Relaxed structures: R3m GeTe(11-20) on Ia-3 Y2O3(110)

6 cells of GeTe(11-20) on 2 of Y2O3(110), with [0001] along [001]; the film is strained by +3.5% and −1.5% in the plane and −0.2% along its normal. The learned potential PET-MAD placed the film on the substrate, for up to three pairs of terminations. DFT then relaxed up to 6 Å on each side of the interface, with the rest of the substrate held and the rest of the film rigid, and the same atoms of each slab alone.

The strained slab of R3m GeTe(11-20) alone (66 Ge and 66 Te atoms), relaxed in r2SCAN+rVV10:
132
Lattice="6.1113 8.6428 0 -12.2227 8.6428 0 0 0 34.56" pbc="T T F"
Te -3.457 4.284 6.847
Te 2.654 4.284 6.847
Te -9.565 8.606 6.848
Te -3.454 8.605 6.847
Te 2.657 8.606 6.848
Te -3.457 12.927 6.847
Ge -0.781 4.3 7.064
Ge -6.889 8.621 7.063
Ge -0.778 8.621 7.063
Ge 5.333 8.622 7.063
Ge -6.892 12.943 7.064
Ge -0.781 12.943 7.064
Ge -3.662 6.367 8.699
Ge 2.449 6.367 8.699
Ge -9.773 10.688 8.699
Ge -3.661 10.687 8.698
Ge 2.449 10.688 8.699
Ge -3.663 15.009 8.699
Te -0.44 2.171 8.863
Te -6.553 6.492 8.863
Te -0.441 6.492 8.862
Te -6.551 10.813 8.863
Te -0.441 10.814 8.862
Te -6.554 15.136 8.863
Te -3.474 4.242 11.05
Te 2.637 4.242 11.05
Te -9.585 8.564 11.051
Te -3.474 8.563 11.051
Te 2.637 8.564 11.05
Te -3.475 12.885 11.05
Ge -0.77 4.089 11.162
Ge -6.881 8.41 11.162
Ge -0.769 8.41 11.162
Ge 5.341 8.41 11.162
Ge -6.881 12.732 11.162
Ge -0.77 12.732 11.162
Te -0.44 2.085 13.111
Ge -3.703 6.132 13.109
Ge 2.408 6.132 13.109
Te -6.551 6.406 13.111
Te -0.44 6.406 13.111
Ge -9.814 10.454 13.109
Ge -3.703 10.454 13.109
Ge 2.408 10.454 13.109
Te -6.551 10.728 13.111
Te -0.44 10.728 13.111
Ge -3.703 14.775 13.109
Te -6.551 15.049 13.111
Ge -0.647 3.971 15.193
Te -3.495 4.245 15.196
Te 2.616 4.245 15.196
Ge -6.759 8.293 15.193
Ge -0.647 8.293 15.193
Ge 5.464 8.293 15.193
Te -9.607 8.567 15.196
Te -3.495 8.567 15.196
Te 2.616 8.567 15.196
Ge -6.759 12.614 15.193
Ge -0.647 12.614 15.193
Te -3.495 12.888 15.196
Te -0.44 2.085 17.28
Ge -3.703 6.132 17.277
Ge 2.408 6.132 17.277
Te -6.551 6.406 17.28
Te -0.44 6.406 17.28
Ge -9.814 10.454 17.277
Ge -3.703 10.454 17.277
Ge 2.408 10.454 17.277
Te -6.551 10.728 17.28
Te -0.44 10.728 17.28
Ge -3.703 14.775 17.277
Te -6.551 15.049 17.28
Ge -0.647 3.971 19.361
Te -3.495 4.245 19.364
Te 2.616 4.245 19.364
Ge -6.759 8.293 19.361
Ge -0.647 8.293 19.361
Ge 5.464 8.293 19.361
Te -9.607 8.567 19.364
Te -3.495 8.567 19.364
Te 2.616 8.567 19.364
Ge -6.759 12.614 19.361
Ge -0.647 12.614 19.361
Te -3.495 12.888 19.364
Te -0.44 2.085 21.448
Ge -3.703 6.132 21.446
Ge 2.408 6.132 21.446
Te -6.551 6.406 21.448
Te -0.44 6.406 21.448
Ge -9.814 10.454 21.446
Ge -3.703 10.454 21.446
Ge 2.408 10.454 21.446
Te -6.551 10.728 21.448
Te -0.44 10.728 21.448
Ge -3.703 14.775 21.446
Te -6.551 15.049 21.448
Ge -0.762 4.074 23.425
Ge -6.873 8.396 23.425
Ge -0.762 8.396 23.425
Ge 5.35 8.396 23.425
Ge -6.873 12.717 23.425
Ge -0.762 12.717 23.425
Te -3.487 4.241 23.505
Te 2.624 4.241 23.505
Te -9.598 8.562 23.505
Te -3.487 8.562 23.505
Te 2.624 8.562 23.505
Te -3.487 12.883 23.505
Te -0.436 2.139 25.735
Te -6.547 6.46 25.735
Te -0.436 6.46 25.735
Te -6.547 10.781 25.735
Te -0.436 10.781 25.735
Te -6.547 15.103 25.735
Ge -3.65 6.344 25.911
Ge 2.461 6.344 25.911
Ge -9.762 10.665 25.911
Ge -3.65 10.665 25.911
Ge 2.461 10.665 25.911
Ge -3.65 14.986 25.911
Ge -0.746 4.267 27.536
Ge -6.857 8.589 27.536
Ge -0.745 8.589 27.536
Ge 5.366 8.589 27.536
Ge -6.857 12.91 27.536
Ge -0.746 12.91 27.536
Te -3.457 4.27 27.775
Te 2.654 4.27 27.775
Te -9.568 8.592 27.775
Te -3.457 8.592 27.775
Te 2.654 8.592 27.775
Te -3.457 12.913 27.775

The interface (66 Ge, 120 O, 66 Te and 80 Y atoms), relaxed in r2SCAN+rVV10:
332
Lattice="6.1113 8.6428 0 -12.2227 8.6428 0 0 0 53.76" pbc="T T F"
O 0.858 4.26 6.533
O -2.197 12.902 6.533
O -8.394 10.981 6.597
O 0.773 10.981 6.597
Y -7.908 8.86 6.722
Y 1.259 8.86 6.722
O -2.515 5.924 6.752
O -6.718 6.985 6.794
O 2.449 6.985 6.794
O -5.571 14.566 6.752
Y 1.542 2.227 6.902
Y -4.557 6.529 6.929
Y 4.61 6.529 6.929
Y -1.514 10.87 6.902
O -0.659 1.963 7.104
Y -1.24 4.171 7.076
O -9.955 8.663 7.141
O -0.788 8.663 7.141
O -3.715 10.606 7.104
Y -4.295 12.814 7.076
Y -7.443 5.346 8.243
Y 1.724 5.346 8.243
O -5.128 5.229 8.52
O -3.915 7.834 8.478
O 5.252 7.834 8.478
O -6.97 9.462 8.542
O 2.197 9.462 8.542
O -8.183 13.872 8.52
Y -1.715 7.266 8.553
Y -7.813 11.641 8.633
Y 1.353 11.641 8.633
Y -4.771 15.909 8.553
O 2.087 3.109 8.819
O -2.564 3.384 8.774
O -0.466 5.402 8.776
O -0.969 11.751 8.819
O -5.62 12.027 8.774
O -3.521 14.044 8.776
Y -1.69 1.26 8.88
Y -4.746 9.903 8.88
O -9.899 8.544 10.19
O -0.732 8.544 10.19
O -7.11 6.441 10.264
O 2.057 6.441 10.264
Y -4.788 6.633 10.31
Y 4.379 6.633 10.31
O -0.462 2.312 10.456
Y -1.515 4.332 10.528
Y -7.643 8.645 10.542
Y 1.524 8.645 10.542
O -3.517 10.955 10.456
Y -4.57 12.975 10.528
O -2.58 6.342 10.591
O -5.636 14.985 10.591
Y -10.487 10.668 10.759
Y -1.32 10.668 10.759
O -8.169 10.855 10.76
O 0.998 10.855 10.76
O -5.371 8.72 10.852
O 3.796 8.72 10.852
Y -10.496 7.422 12.149
Y -1.329 7.422 12.149
O -2.583 3.242 12.229
O -5.117 5.587 12.237
O -5.638 11.884 12.229
O -8.173 14.229 12.237
O -0.473 5.26 12.31
O -3.529 13.903 12.31
Y -1.329 1.361 12.393
Y -7.441 5.683 12.393
Y 1.726 5.683 12.393
Y -4.385 10.004 12.393
O 2.061 3.468 12.475
O -8.306 7.841 12.548
O 0.861 7.841 12.548
O -0.994 12.111 12.475
Y -4.782 3.381 12.636
O -11.361 9.449 12.556
O -2.194 9.449 12.556
Y -7.838 12.024 12.636
O -5.25 8.638 13.945
O 3.917 8.638 13.945
Y -1.726 4.462 14.021
O -2.329 6.713 14.026
Y -4.782 13.105 14.021
O -5.385 15.356 14.026
O -8.44 10.482 14.182
O 0.727 10.482 14.182
Y 1.528 2.161 14.264
O -0.727 2.482 14.345
Y -4.583 6.482 14.264
Y 4.583 6.482 14.264
Y -1.528 10.803 14.264
O -3.782 11.125 14.345
O -6.838 6.251 14.502
O 2.329 6.251 14.502
Y -7.441 8.502 14.507
Y 1.726 8.502 14.507
O -3.917 4.326 14.583
O -6.973 12.969 14.583
Y -1.329 0.94 15.892
Y -4.385 9.583 15.892
O 2.194 3.515 15.971
O -0.862 5.123 15.98
O -0.862 12.158 15.971
O -3.917 13.766 15.98
Y -1.726 7.282 16.135
O -11.228 9.496 16.052
O -2.061 9.496 16.052
Y -7.838 11.603 16.135
Y 1.329 11.603 16.135
Y -4.782 15.924 16.135
O -8.694 7.704 16.218
O 0.473 7.704 16.218
O -4.05 7.377 16.29
O 5.117 7.377 16.29
O -6.584 9.722 16.299
O 2.583 9.722 16.299
Y -7.838 5.542 16.378
Y 1.329 5.542 16.378
O -3.782 4.231 17.687
O -6.838 12.874 17.687
O -0.994 2.119 17.768
Y 1.329 2.301 17.763
O -4.05 10.761 17.768
Y -1.726 10.944 17.763
O -6.584 6.624 17.925
O 2.583 6.624 17.925
Y -1.528 4.321 18.006
Y -7.639 8.643 18.006
Y 1.528 8.643 18.006
Y -4.583 12.964 18.006
O -8.694 10.661 18.088
O 0.473 10.661 18.088
Y -4.385 6.342 18.249
O -2.061 6.524 18.244
Y -7.441 14.984 18.249
O -5.117 15.167 18.244
O 0.727 4.412 18.326
O -2.329 13.055 18.326
Y -7.414 11.742 19.64
Y 1.702 11.751 19.645
O 0.455 7.55 19.707
O -8.717 7.553 19.709
O -11.238 9.902 19.704
O -6.569 9.583 19.796
O 2.577 9.579 19.778
O -2.03 9.901 19.758
Y -1.346 1.366 19.865
Y -7.428 5.668 19.869
Y 1.711 5.686 19.873
O -4.02 7.799 19.921
Y -4.376 10.017 19.888
O -5.253 5.137 19.993
O 5.101 7.798 19.952
O -5.224 12.204 20.026
O -2.196 3.532 20.064
Y -10.903 7.724 20.104
Y -1.739 7.696 20.112
O -8.301 13.781 20.056
O 0.777 4.402 21.479
Y -7.853 8.769 21.499
Y 1.33 8.768 21.501
O -8.466 11.02 21.455
O 0.7 10.994 21.512
O -2.036 12.889 21.47
Y 1.517 2.215 21.741
Y 4.55 6.513 21.71
O -5.437 14.904 21.717
O -2.3 6.189 21.752
Y -4.632 6.503 21.761
O -6.846 6.808 21.797
O 2.329 6.773 21.814
Y -1.53 10.766 21.784
O -0.704 1.848 21.982
Y -1.376 4.175 22.019
O -3.767 10.631 21.98
Y -4.384 12.87 22.031
O -10.062 8.69 22.122
O -0.869 8.624 22.179
O -5.161 4.958 23.16
O -3.929 8.018 23.228
O 2.369 9.466 23.233
Y -7.347 5.237 23.304
Y 1.733 5.258 23.379
O -7.02 9.46 23.379
O -5.77 11.973 23.406
O -3.358 14.315 23.416
Y -1.942 7.361 23.548
O -8.143 13.827 23.507
O 2.092 3.183 23.591
O -2.498 3.28 23.57
Y -7.908 11.502 23.563
Y 1.489 11.577 23.55
Y -4.668 15.92 23.56
O 5.219 7.682 23.714
Y -4.965 9.906 23.704
Y 4.329 9.845 23.77
O -0.939 11.611 23.987
O -0.411 5.684 24.097
Ge -7.243 14.759 24.874
Ge -0.807 10.783 25.656
Ge -0.499 5.827 26.015
Te -3.341 5.966 26.196
Te 2.608 6.183 26.295
Te -9.419 10.226 26.329
Te -3.341 10.342 26.307
Ge -6.951 6.19 26.454
Te 2.671 10.306 26.521
Te -3.546 14.761 26.495
Ge -0.676 1.62 26.645
Ge -6.744 10.247 26.619
Te -0.395 12.655 28.069
Ge 2.554 3.644 28.21
Ge -3.615 3.834 28.214
Te -0.309 3.76 28.242
Ge -3.396 7.874 28.181
Ge 2.401 8.042 28.348
Te -0.407 8.167 28.318
Ge -3.686 12.324 28.326
Te -6.48 12.416 28.259
Ge -9.742 8.056 28.377
Te -6.429 8.139 28.359
Te 5.727 8.208 28.352
Ge -0.642 1.49 30.437
Te -3.376 5.994 30.424
Ge -0.6 10.032 30.382
Te -3.391 10.291 30.432
Te 2.695 10.337 30.442
Te -9.507 10.352 30.439
Ge -6.777 5.81 30.535
Ge -0.629 5.94 30.467
Te 2.704 5.931 30.458
Ge -6.747 10.271 30.489
Ge -6.795 14.45 30.545
Te -3.403 14.588 30.46
Ge -3.615 3.543 32.494
Ge 2.496 3.543 32.494
Te -0.352 3.817 32.497
Ge -9.727 7.864 32.494
Ge -3.615 7.864 32.494
Ge 2.496 7.864 32.494
Te -6.463 8.138 32.497
Te -0.352 8.138 32.497
Ge -3.615 12.185 32.494
Te -6.463 12.46 32.497
Te -0.352 12.46 32.497
Te -6.464 16.781 32.497
Ge -0.56 1.382 34.578
Ge -6.671 5.703 34.578
Ge -0.56 5.703 34.578
Te -3.408 5.977 34.581
Te 2.703 5.977 34.581
Ge -6.671 10.025 34.578
Ge -0.56 10.025 34.578
Te -9.519 10.299 34.581
Te -3.408 10.299 34.581
Te 2.704 10.299 34.581
Ge -6.671 14.346 34.578
Te -3.408 14.62 34.581
Ge -3.615 3.543 36.663
Ge 2.496 3.543 36.663
Te -0.352 3.817 36.665
Ge -9.727 7.864 36.663
Ge -3.615 7.864 36.663
Ge 2.496 7.864 36.663
Te -6.463 8.138 36.665
Te -0.352 8.138 36.665
Ge -3.615 12.185 36.663
Te -6.463 12.46 36.665
Te -0.352 12.46 36.665
Te -6.464 16.781 36.665
Ge -0.56 1.382 38.747
Ge -6.671 5.703 38.747
Ge -0.56 5.703 38.747
Te -3.408 5.977 38.75
Te 2.703 5.977 38.75
Ge -6.671 10.025 38.747
Ge -0.56 10.025 38.747
Te -9.519 10.299 38.75
Te -3.408 10.299 38.75
Te 2.704 10.299 38.75
Ge -6.671 14.346 38.747
Te -3.408 14.62 38.75
Ge -3.615 3.543 40.831
Ge 2.496 3.543 40.831
Te -0.352 3.817 40.834
Ge -9.727 7.864 40.831
Ge -3.615 7.864 40.831
Ge 2.496 7.864 40.831
Te -6.463 8.138 40.834
Te -0.352 8.138 40.834
Ge -3.615 12.185 40.831
Te -6.463 12.46 40.834
Te -0.352 12.46 40.834
Te -6.464 16.781 40.834
Ge -0.674 1.485 42.811
Ge -6.785 5.806 42.811
Ge -0.674 5.806 42.811
Ge -6.785 10.127 42.811
Ge -0.674 10.127 42.811
Ge -6.785 14.449 42.811
Te -3.399 5.973 42.89
Te 2.712 5.973 42.89
Te -9.511 10.294 42.89
Te -3.4 10.294 42.89
Te 2.712 10.294 42.89
Te -3.4 14.615 42.89
Te -0.348 3.871 45.12
Te -6.459 8.192 45.12
Te -0.348 8.192 45.12
Te 5.763 8.192 45.12
Te -6.459 12.513 45.12
Te -0.348 12.513 45.12
Ge -3.563 3.754 45.297
Ge 2.549 3.754 45.297
Ge -9.674 8.076 45.297
Ge -3.563 8.076 45.297
Ge 2.549 8.076 45.297
Ge -3.563 12.397 45.297
Ge -0.658 1.678 46.921
Ge -6.769 5.999 46.921
Ge -0.658 5.999 46.921
Ge -6.769 10.32 46.921
Ge -0.658 10.32 46.921
Ge -6.769 14.642 46.921
Te -3.369 6.002 47.16
Te 2.742 6.002 47.16
Te -9.48 10.324 47.16
Te -3.369 10.324 47.16
Te 2.742 10.324 47.16
Te -3.369 14.645 47.16
